Relaxed surfaces of CNi3Co3 (P-3m1)

Miller indices refer to the conventional cell with roughly a = 2.5 Å, c = 26.1 Å. A slab's termination, or an adsorbate's site, needn't be the most stable one. Unless it was free, the lattice is the bulk crystal's, which may come from another functional.

A (0001) slab (4 C, 12 Co and 12 Ni atoms, net moment 0.3 μB), relaxed in PBEsol with the first 22 atoms held:
28
Lattice="2.4627 0 0 -1.2313 2.1327 0 0 0 64.556" pbc="T T F"
Co 0 1.422 12.998
Co 0 0 14.98
Co 1.231 0.711 16.987
Co 0 1.422 18.975
Co 0 0 20.982
Co 1.231 0.711 22.963
Ni 0 1.422 24.958
Ni 0 0 26.958
Ni 1.231 0.711 28.951
C 1.231 0.711 31.037
C 0 1.422 31.235
Ni 0 1.422 33.321
Ni 0 0 35.314
Ni 1.231 0.711 37.314
Co 0 1.422 39.309
Co 0 0 41.29
Co 1.231 0.711 43.298
Co 0 1.422 45.286
Co 0 0 47.293
Co 1.231 0.711 49.274
Ni 0 1.422 51.269
Ni 0 0 53.269
Ni 0.001 1.422 7.031
Ni 0 0 8.994
Ni 1.232 0.711 11
Ni 1.243 0.704 55.27
C 1.807 0.379 57.276
C 0.584 1.085 57.273
